Relaxed surfaces of ZrCa2O4 (Pbam)

Miller indices refer to the conventional cell with roughly a = 5.7 Å, b = 9.9 Å, c = 3.3 Å. A slab's termination, or an adsorbate's site, needn't be the most stable one. Unless it was free, the lattice is the bulk crystal's, which may come from another functional.

A (111) slab (16 Ca, 32 O and 8 Zr atoms), relaxed in r2SCAN:
56
Lattice="6.5948 0 0 1.64 10.2577 0 0 0 25.0609" pbc="T T F"
O 1.666 2.798 7.586
O 4.536 4.246 7.824
Ca 2.819 7.981 7.85
Ca 6.061 2.618 8.039
O 1.967 10.021 7.976
O 7.224 7.576 8.198
Zr 2.675 4.183 8.535
O 4.314 1.132 8.587
Ca 5.509 6.098 8.72
Zr 6.74 9.535 8.653
Ca 2.041 0.924 8.916
O 4.684 8.773 8.99
O 3.114 6.171 9.194
O 7.205 4.686 9.415
O 6.732 1.859 10.216
O 2.847 3.355 10.366
Ca 1.299 6.912 10.48
O 6.935 9.274 10.624
Ca 4.469 1.808 10.857
O 5.614 6.71 11.015
Zr 0.775 3.588 11.14
Zr 4.879 8.645 11.131
O 2.628 0.351 11.257
Ca 3.802 5.335 11.5
Ca 0.378 0.118 11.813
O 3.007 8.005 11.786
O 5.48 3.788 12.038
O 1.539 5.271 12.119
O 5.09 1.026 12.942
O 1.15 2.509 13.023
Ca 6.252 6.179 13.248
O 5.263 8.549 13.275
Ca 2.828 0.962 13.561
O 4.002 5.946 13.804
Zr 5.855 2.709 13.921
Zr 3.391 7.909 13.93
O 2.655 9.844 14.045
Ca 2.16 4.488 14.204
O 1.335 7.281 14.437
Ca 6.971 9.642 14.581
O 3.782 2.942 14.695
O 6.492 4.438 14.845
O 6.02 1.611 15.646
O 3.515 0.126 15.867
Ca 4.588 5.372 16.145
O 3.586 7.781 16.071
Ca 1.121 0.199 16.34
Zr 1.529 7.019 16.408
Zr 3.955 2.114 16.526
O 2.316 5.165 16.474
O 7.64 8.978 16.862
Ca 7.163 3.679 17.022
O 6.302 6.534 17.085
O 2.094 2.05 17.237
Ca 5.451 8.573 17.21
O 4.964 3.499 17.475

A (010) slab (8 Ca, 16 O and 4 Zr atoms), relaxed in r2SCAN:
28
Lattice="3.2887 0 0 0 5.7163 0 0 0 33.6346" pbc="T T F"
O 0 1.043 7.642
Ca 1.644 2.37 7.883
O 1.644 4.35 8.978
Zr 0 5.682 9.378
O 1.644 1.256 9.927
Ca 1.644 3.241 11.254
O 0 4.916 11.32
O 0 2.063 12.447
Ca 1.644 0.382 12.539
O 1.644 4.163 13.904
Zr 0 2.852 14.362
O 1.644 1.549 14.792
Ca 1.644 5.341 16.123
O 0 3.662 16.272
O 0 0.803 17.363
Ca 1.644 2.483 17.512
O 1.644 4.408 18.843
Zr 0 5.711 19.272
O 1.644 1.305 19.731
Ca 1.644 3.24 21.096
O 0 4.922 21.187
O 0 2.057 22.315
Ca 1.644 0.383 22.381
O 1.644 4.114 23.708
Zr 0 2.824 24.257
O 1.644 1.492 24.657
Ca 1.644 5.228 25.752
O 0 3.901 25.993

A (101) slab (16 Ca, 32 O and 8 Zr atoms), relaxed in r2SCAN:
56
Lattice="6.5948 0 0 0 9.8537 0 0 0 26.5403" pbc="T T F"
O 2.865 4.562 7.8
O 6.589 3.168 7.921
Ca 3.664 6.543 8.162
Ca 4.405 3.042 8.376
Zr 0.981 4.79 8.438
O 1.472 6.837 8.593
O 5.307 0.317 9.093
O 5.548 5.589 9.069
O 2.683 1.814 9.34
Ca 6.341 8.064 9.499
Ca 0.409 1.707 9.694
Zr 3.511 0.087 9.933
O 3.959 7.905 9.998
O 1.157 4.512 10.427
O 1.447 9.331 10.533
O 5.072 3.063 10.67
Ca 2.13 6.789 10.964
Zr 5.712 4.99 11.066
Ca 2.814 3.18 11.298
O 6.463 6.886 11.557
O 3.707 0.406 11.892
O 3.83 5.424 11.895
O 0.999 1.896 12.108
Ca 4.641 8.043 12.416
Zr 1.604 9.828 12.562
Ca 5.342 1.835 12.704
O 2.369 7.947 13.002
O 6.09 4.477 13.175
O 6.332 9.404 13.365
O 3.458 3.02 13.538
Ca 0.484 6.761 13.837
Zr 4.222 4.901 13.978
Ca 1.186 3.116 14.124
O 4.828 6.823 14.432
O 1.997 0.497 14.646
O 2.119 5.333 14.648
O 5.959 1.959 14.984
Ca 3.013 8.107 15.242
Zr 0.114 0.063 15.475
Ca 3.697 1.863 15.577
O 0.755 7.99 15.87
O 4.379 4.404 16.007
O 4.67 9.439 16.114
O 1.868 2.978 16.542
Zr 2.316 5.013 16.607
Ca 5.418 6.634 16.846
Ca 6.081 3.137 17.041
O 3.144 6.741 17.2
O 0.52 5.244 17.447
O 0.279 0.662 17.471
O 4.355 1.91 17.948
Zr 4.846 9.717 18.102
Ca 1.421 7.969 18.164
Ca 2.163 1.617 18.378
O 5.833 8.094 18.619
O 2.962 9.489 18.74

A (110) slab (12 Ca, 24 O and 6 Zr atoms), relaxed in r2SCAN:
42
Lattice="3.2887 0 0 0 11.3917 0 0 0 28.7305" pbc="T T F"
O 0 1.314 7.819
Ca 1.644 8.065 7.79
O 1.644 5.698 8.104
Ca 1.644 2.669 8.288
O 1.644 10.153 8.574
O 0 7.787 9.157
Zr 0 11.328 9.251
Zr 0 5.675 9.469
O 0 3.667 9.703
O 1.644 1.047 10.218
O 1.644 6.017 10.809
Ca 1.644 8.563 10.754
O 0 10.17 11.078
Ca 1.644 3.155 11.351
Ca 1.644 11.167 12.391
O 0 4.151 12.711
O 1.644 8.294 13.029
Ca 1.644 5.82 13.15
O 1.644 1.881 13.442
O 0 10.664 14.07
Zr 0 2.909 14.365
Zr 0 8.605 14.365
O 0 6.546 14.66
O 1.644 3.938 15.289
Ca 1.644 11.39 15.58
O 1.644 8.916 15.701
O 0 1.668 16.019
Ca 1.644 6.043 16.339
Ca 1.644 2.663 17.38
O 0 7.04 17.652
O 1.644 11.194 17.921
Ca 1.644 8.647 17.976
O 1.644 4.771 18.513
O 0 2.152 19.028
Zr 0 0.144 19.261
Zr 0 5.882 19.479
O 0 9.423 19.574
O 1.644 7.057 20.156
Ca 1.644 3.15 20.442
O 1.644 0.121 20.627
O 0 4.505 20.911
Ca 1.644 9.145 20.941

A (130) slab (48 Ca, 96 O and 24 Zr atoms), relaxed in r2SCAN:
168
Lattice="9.8662 0 0 0 19.7782 0 0 0 26.726" pbc="T T F"
Ca 8.235 13.007 7.629
O 0.033 11.526 7.903
O 6.574 11.514 7.875
O 8.224 8.807 8.21
O 0.022 14.628 8.223
O 6.601 14.602 8.215
O 1.692 8.793 8.285
O 4.886 8.784 8.28
O 3.285 14.46 8.418
O 9.665 2.135 8.478
O 1.611 18.619 8.542
O 8.205 19.162 8.546
O 4.671 1.185 8.62
Ca 5.103 13.005 8.72
Ca 1.49 13.022 8.764
Zr 6.597 9.879 8.945
Ca 1.653 16.028 8.86
Ca 4.954 15.964 8.941
Zr 0.138 0.257 9.022
Zr 9.849 9.885 8.96
O 4.983 18.354 9.003
Ca 8.236 15.775 9.083
Zr 6.45 0.074 9.211
Zr 3.293 9.637 9.235
Zr 3.304 19.574 9.198
Ca 1.531 3.45 9.279
Ca 8.231 3.581 9.292
Ca 5.038 3.312 9.386
Ca 4.965 6.83 9.541
O 2.005 1.33 9.613
Ca 1.611 6.863 9.55
Ca 8.21 6.954 9.559
O 3.291 5.009 9.694
O 6.553 5.118 9.708
O 9.863 5.185 9.743
O 6.868 1.955 9.838
O 4.821 10.889 10.021
O 1.743 10.844 10.08
O 8.216 10.567 10.235
O 0.039 8.203 10.483
O 3.296 8.161 10.541
O 6.524 8.206 10.475
O 3.239 16.53 10.641
O 6.642 16.521 10.678
O 0.019 16.583 10.687
O 1.616 13.943 10.935
O 4.977 13.973 10.893
O 8.249 14.037 10.92
O 9.783 19.722 10.99
O 3.352 19.444 11.19
O 6.56 19.451 11.166
O 4.912 3.524 11.634
O 1.588 3.588 11.624
Ca 4.955 17.805 11.608
O 8.275 3.646 11.653
Ca 1.652 17.833 11.683
Ca 8.242 17.904 11.664
Zr 3.302 14.838 11.837
Ca 8.133 1.344 11.932
Zr 3.284 4.862 11.9
Zr 6.577 4.914 11.924
Zr 9.86 4.987 11.926
Ca 8.22 8.826 11.915
Zr 0.008 14.888 11.902
Zr 6.594 14.883 11.899
Ca 1.648 1.234 11.954
Ca 8.239 11.895 12.042
Ca 4.953 1.193 12.077
O 4.918 6.225 12.093
O 1.687 6.288 12.132
O 8.179 6.318 12.131
Ca 4.983 8.6 12.12
Ca 1.593 8.681 12.085
Ca 4.923 11.823 12.122
Ca 1.668 11.846 12.162
O 3.299 10.157 12.781
O 6.558 10.241 12.804
O 0.02 10.273 12.811
O 1.689 15.78 12.992
O 4.92 15.778 12.957
O 8.228 15.778 13.015
O 3.316 13.213 13.148
O 6.588 13.199 13.142
O 0.005 13.235 13.169
O 3.284 1.682 13.557
O 6.567 1.717 13.584
O 9.839 1.703 13.578
O 1.6 18.915 13.734
O 4.927 18.916 13.711
O 8.235 18.916 13.769
O 3.269 4.643 13.915
O 6.597 4.675 13.922
O 9.856 4.759 13.945
Ca 1.621 3.07 14.564
Ca 8.232 3.093 14.604
Ca 1.696 6.235 14.641
Ca 8.172 6.316 14.606
O 1.602 8.628 14.594
O 4.976 8.598 14.595
O 8.237 8.691 14.633
Ca 8.202 13.723 14.649
Ca 4.916 3.021 14.684
Zr 3.281 0.029 14.824
Zr 6.561 0.033 14.827
Ca 4.935 6.091 14.811
Zr 3.295 9.929 14.8
Zr 6.578 10.002 14.802
Zr 0.004 10.054 14.826
Ca 5.022 13.572 14.794
Ca 1.64 13.682 14.772
Zr 9.853 0.078 14.889
Ca 1.637 16.862 15.043
O 1.701 11.328 15.102
O 4.879 11.27 15.073
O 8.243 11.392 15.092
Ca 4.912 16.79 15.062
Ca 8.2 16.889 15.118
O 9.803 15.25 15.536
O 6.595 15.243 15.56
O 3.372 14.972 15.736
O 4.906 0.879 15.806
O 8.178 0.943 15.833
O 1.673 0.973 15.791
O 3.27 18.112 16.039
O 6.513 18.173 16.048
O 0.05 18.164 16.085
O 3.25 6.714 16.243
O 9.859 6.756 16.185
O 6.631 6.71 16.251
O 4.939 4.349 16.491
O 1.546 4.073 16.646
O 8.334 4.028 16.705
O 6.287 12.961 16.888
O 3.292 9.731 16.983
O 6.602 9.798 17.018
O 9.864 9.907 17.032
O 1.284 13.586 17.113
Ca 4.945 7.962 17.167
Ca 1.678 8.054 17.176
Ca 8.19 8.086 17.185
Ca 8.117 11.604 17.34
Ca 4.924 11.335 17.434
Ca 1.758 11.466 17.447
Zr 9.862 5.279 17.491
Zr 6.705 14.842 17.515
Zr 9.851 15.121 17.528
Ca 4.919 18.919 17.643
Zr 3.15 14.659 17.705
O 8.172 16.34 17.723
Zr 3.306 5.031 17.766
Zr 6.558 5.037 17.781
Ca 8.201 18.73 17.785
Ca 1.635 18.666 17.866
Ca 1.798 1.894 17.962
Ca 8.052 1.911 18.006
O 8.484 13.731 18.106
O 3.49 12.782 18.248
O 4.95 15.533 18.18
O 1.678 16.075 18.184
O 0.004 0.456 18.308
O 1.597 6.124 18.441
O 8.269 6.132 18.446
O 3.266 0.288 18.503
O 6.554 0.314 18.511
O 4.93 6.109 18.516
O 3.255 3.39 18.823
O 6.581 3.402 18.851
Ca 4.92 1.909 19.097

A (110) slab (24 Ca, 48 O and 12 Zr atoms), relaxed in r2SCAN:
84
Lattice="6.5775 0 0 0 11.3917 0 0 0 30.9766" pbc="T T F"
Ca 1.644 8.813 7.762
O 0.106 9.91 8.755
O 3.183 9.91 8.755
Ca 4.933 5.226 8.904
O 4.933 2.712 9.188
O 1.644 2.394 9.292
Ca 4.933 11.323 9.39
Ca 1.644 0.095 9.514
O 1.644 7.582 9.523
O 4.933 7.447 9.631
O 3.391 4.878 10.344
O 6.475 4.878 10.344
Zr 0.011 2.834 10.533
Zr 3.278 2.834 10.533
Zr 3.315 8.538 10.466
Zr 6.552 8.538 10.466
O 3.332 0.763 10.872
O 6.534 0.763 10.872
O 4.933 9.66 11.258
O 1.644 9.609 11.369
Ca 1.644 5.647 11.544
O 4.933 3.031 11.947
O 1.644 3.181 11.897
Ca 4.933 5.609 11.894
O 3.297 7.36 12.128
O 6.569 7.36 12.128
Ca 1.644 0.319 12.515
Ca 4.933 0.41 12.481
Ca 1.644 8.239 13.543
Ca 4.933 8.294 13.569
O 0.019 1.321 13.873
O 3.269 1.321 13.873
O 1.644 5.482 14.117
Ca 1.644 2.997 14.215
O 4.933 5.439 14.156
Ca 4.933 2.961 14.253
O 1.644 10.409 14.542
O 4.933 10.417 14.539
O 3.29 7.789 15.183
O 6.576 7.789 15.183
Zr 0.006 0.041 15.488
Zr 3.283 0.041 15.488
Zr 0.015 5.737 15.488
Zr 3.273 5.737 15.488
O 3.29 3.684 15.794
O 6.576 3.684 15.794
O 1.644 1.064 16.435
O 4.933 1.057 16.437
Ca 4.933 8.513 16.723
O 4.933 6.035 16.821
Ca 1.644 8.476 16.761
O 1.644 5.992 16.859
O 0.019 10.152 17.103
O 3.269 10.152 17.103
Ca 1.644 3.234 17.434
Ca 4.933 3.179 17.407
Ca 4.933 11.063 18.496
Ca 1.644 11.155 18.461
O 3.297 4.114 18.849
O 6.569 4.114 18.849
O 4.933 8.443 19.029
Ca 4.933 5.865 19.083
O 1.644 8.293 19.079
Ca 1.644 5.827 19.433
O 1.644 1.865 19.608
O 4.933 1.813 19.718
O 3.332 10.711 20.105
O 6.534 10.711 20.105
Zr 0.011 8.639 20.444
Zr 3.278 8.639 20.444
Zr 3.315 2.936 20.511
Zr 6.552 2.936 20.511
O 3.391 6.595 20.632
O 6.475 6.595 20.632
O 4.933 4.026 21.346
O 1.644 3.891 21.454
Ca 1.644 11.378 21.463
Ca 4.933 0.15 21.587
O 1.644 9.079 21.685
O 4.933 8.761 21.789
Ca 4.933 6.248 22.072
O 0.106 1.563 22.221
O 3.183 1.563 22.221
Ca 1.644 2.66 23.215
